Relaxed structures: P4/ncc Sr3SiO5(101) on F-43m BN(110)

1 cell of Sr3SiO5(101) on 10 of BN(110), with [010] along [001]; the film is strained by +4.6% and −0.3% in the plane and −0.7% along its normal. The learned potential PET-MAD placed the film on the substrate, for up to three pairs of terminations. DFT then relaxed up to 6 Å on each side of the interface, with the rest of the substrate held and the rest of the film rigid, and the same atoms of each slab alone.

The strained slab of P4/ncc Sr3SiO5(101) alone (70 O, 14 Si and 42 Sr atoms), relaxed in r2SCAN+rVV10:
126
Lattice="0 7.2211 0 -12.7653 0 0 0 0 33.6" pbc="T T F"
O -10.348 1.463 7.301
O -0.333 3.669 7.253
O -4.832 5.088 7.388
Sr -1.084 1.578 7.707
O -3.381 2.705 7.943
Sr -7.432 4.948 7.913
O -9.678 6.097 7.92
Sr -11.022 3.851 8.04
Si -10.761 0.129 8.146
O -6.051 2.77 8.104
O -12.314 6.836 8.15
Si -4.668 3.686 8.219
Sr -1.796 5.068 8.237
Sr -4.637 0.353 8.291
Sr -8.186 1.501 8.614
O -2.577 7.2 9.3
O -6.787 6.707 9.418
O -8.515 3.628 9.641
O -10.426 0.61 9.697
O -4.456 4.164 9.782
O -0.436 2.269 10.005
O -11.464 4.306 10.611
Sr -2.97 2.27 10.672
Sr -9.456 5.83 10.688
Sr -0.062 7.143 10.798
O -5.219 1.068 10.873
O -1.348 4.598 10.859
Si -6.481 0.021 10.953
Si -0.103 3.533 10.977
Sr -6.382 3.524 11.132
O -7.846 0.787 11.415
Sr -9.995 2.192 11.431
Sr -3.482 5.803 11.356
O -6.066 6.046 11.981
O -2.238 0.677 12.436
O -10.86 7.196 12.418
O -12.669 2.923 12.497
O -3.988 3.599 12.635
O -8.841 4.731 12.815
O -6.938 2.931 13.514
Sr -11.357 4.984 13.54
Sr -4.961 1.374 13.553
Si -8.376 3.606 13.911
O -0.813 6.092 13.874
Sr -8.46 7.193 13.857
Si -1.999 7.22 13.907
O -9.56 2.474 13.95
Sr -1.92 3.619 13.971
Sr -11.792 1.374 14.271
Sr -5.427 4.98 14.265
O -3.435 6.523 14.289
O -1.532 1.122 15.005
O -6.384 0 15.184
O -10.489 6.525 15.329
O -8.117 4.296 15.376
O -12.224 3.6 15.523
O -4.316 2.484 15.701
Sr -6.819 2.227 16.434
O -2.406 4.294 16.42
Sr -0.419 5.844 16.441
Sr -3.927 7.207 16.738
O -9.049 1.126 16.757
Si -3.846 3.605 16.801
O -5.027 4.739 16.833
Si -10.233 7.215 16.794
Sr -10.148 3.629 16.85
O -11.672 0.667 17.19
Sr -0.882 2.227 17.152
Sr -7.253 5.838 17.166
O -9.768 6.09 17.892
O -1.854 0.002 18.07
O -5.946 0.677 18.21
O -3.612 2.923 18.271
O -7.696 3.599 18.409
O -12.55 4.731 18.589
Sr -8.67 1.374 19.327
O -10.646 2.931 19.289
Sr -2.3 4.984 19.314
O -4.521 6.092 19.648
Sr -12.168 7.193 19.631
O -0.503 2.474 19.725
Si -12.084 3.606 19.686
Sr -5.628 3.619 19.745
Si -5.707 7.22 19.681
Sr -2.735 1.374 20.045
Sr -9.135 4.98 20.039
O -7.144 6.523 20.064
O -5.24 1.122 20.779
O -10.093 0 20.958
O -1.431 6.525 21.103
O -11.826 4.296 21.151
O -3.167 3.6 21.297
O -8.024 2.484 21.476
Sr -10.603 2.189 22.235
O -6.224 4.392 22.163
Sr -4.068 5.797 22.189
Sr -7.671 7.149 22.457
Si -7.597 3.617 22.58
Si -1.21 7.13 22.627
O -12.743 0.989 22.739
O -8.853 4.668 22.704
Sr -1.236 3.534 22.821
Sr -4.597 2.213 22.93
Sr -11.095 5.88 22.924
O -2.62 0.656 23.02
O -0.847 5.868 23.591
O -9.611 0.55 23.797
O -5.571 7.218 23.947
O -3.684 4.228 23.954
O -7.302 3.025 24.099
O -11.495 3.572 24.299
Sr -5.916 5.086 24.965
Sr -9.429 3.927 25.27
Si -9.408 0.064 25.362
Sr -12.328 1.468 25.357
O -1.768 3.256 25.489
Si -3.336 3.73 25.498
O -8.024 6.369 25.477
Sr -3.084 0.183 25.593
O -10.691 6.301 25.631
Sr -6.641 1.317 25.67
O -4.389 2.443 25.698
Sr -0.196 5.189 25.902
O -9.242 1.468 26.194
O -0.996 0.042 26.349
O -3.789 5.046 26.35

The strained slab of P4/ncc Sr3SiO5(101) alone (70 O, 14 Si and 42 Sr atoms), relaxed in r2SCAN+rVV10:
126
Lattice="0 7.2211 0 -12.7653 0 0 0 0 33.6" pbc="T T F"
O -0.314 4.746 7.091
O -4.943 3.458 7.243
O -10.366 6.924 7.321
Sr -1.093 6.809 7.559
Sr -7.457 3.506 7.844
O -3.509 5.939 7.839
O -9.646 2.241 7.931
Sr -10.98 4.565 7.96
O -12.324 1.555 8.099
Si -10.779 1.035 8.154
Si -4.643 4.789 8.153
Sr -4.478 1.136 8.38
Sr -1.461 3.371 8.446
O -6.094 5.591 8.353
Sr -8.176 6.948 8.582
O -2.37 1.278 9.442
O -8.766 4.825 9.381
O -4.18 4.147 9.603
O -10.503 0.594 9.738
O -6.794 2.129 9.736
O -0.503 5.955 9.821
O -11.751 3.74 10.433
Sr -9.413 2.628 10.608
Sr -2.995 6.139 10.61
O -4.996 0.41 10.713
Sr -12.746 1.095 10.803
Si -6.424 1.145 11.011
Sr -6.409 4.896 10.956
Si -0.078 4.856 10.952
O -7.618 0.043 11.072
O -1.467 4.08 11.344
Sr -3.474 2.646 11.383
Sr -9.828 6.222 11.436
O -12.194 5.663 12.214
O -8.546 4.145 12.389
O -4.412 4.823 12.386
O -6.212 1.898 12.45
O -10.296 1.222 12.588
O -2.384 0.09 12.769
O -0.48 1.89 13.468
Sr -11.269 3.447 13.507
Sr -4.9 7.059 13.493
Sr -2.002 4.849 13.81
O -7.121 5.951 13.828
Sr -8.228 1.202 13.925
Si -1.918 1.216 13.865
O -3.103 2.348 13.904
Si -8.307 4.823 13.861
Sr -5.335 3.448 14.224
O -9.743 5.519 14.243
Sr -11.735 7.063 14.218
O -7.84 3.7 14.959
O -12.692 4.821 15.138
O -1.66 0.525 15.33
O -4.031 5.518 15.282
O -5.767 1.222 15.477
O -10.624 2.337 15.655
O -8.714 0.527 16.373
Sr -0.362 2.594 16.388
Sr -6.727 6.199 16.395
O -2.591 3.696 16.71
Sr -10.235 4.836 16.691
Si -3.775 4.828 16.748
O -11.335 0.083 16.786
Si -10.154 1.217 16.754
Sr -3.691 1.193 16.804
Sr -7.19 2.595 17.106
O -5.214 4.154 17.144
Sr -0.795 6.205 17.12
O -3.31 5.952 17.846
O -8.162 4.82 18.024
O -9.92 1.898 18.225
O -12.254 4.145 18.164
O -1.239 1.222 18.363
O -6.092 0.09 18.543
O -4.189 1.89 19.242
Sr -2.212 3.447 19.281
Sr -8.608 7.059 19.268
Si -5.627 1.216 19.639
Si -12.015 4.823 19.635
Sr -5.71 4.849 19.584
O -10.829 5.951 19.602
Sr -11.936 1.202 19.699
O -6.811 2.348 19.678
Sr -9.043 3.448 19.999
O -0.686 5.519 20.017
Sr -2.678 7.063 19.993
O -11.548 3.7 20.733
O -3.635 4.821 20.912
O -5.368 0.525 21.104
O -7.739 5.518 21.057
O -9.475 1.222 21.251
O -1.567 2.337 21.429
O -12.476 0.467 22.104
Sr -4.066 2.602 22.085
Sr -10.454 6.254 22.152
O -6.3 3.685 22.448
Si -7.507 4.777 22.502
Sr -7.465 1.277 22.568
Si -1.055 1.278 22.559
Sr -1.135 4.666 22.693
O -8.934 4.053 22.815
O -2.269 0.21 22.86
Sr -10.91 2.53 22.933
Sr -4.497 6.228 22.886
O -3.397 4.203 23.759
O -7.142 5.783 23.761
O -0.617 2.169 23.854
O -9.913 0.482 24.051
O -5.122 1.235 24.132
O -11.564 4.88 24.058
Sr -5.729 3.342 24.929
O -7.817 1.932 25.076
Sr -9.452 4.811 25.136
Sr -12.431 6.987 25.103
Si -3.11 4.664 25.337
Si -9.277 1.189 25.409
O -1.566 5.183 25.369
Sr -2.871 1.002 25.503
O -4.239 5.871 25.555
Sr -6.428 7.129 25.663
O -10.335 2.405 25.755
Sr -0.03 3.175 26.038
O -3.509 3.336 26.181
O -8.918 7.1 26.334
O -0.815 1.119 26.519
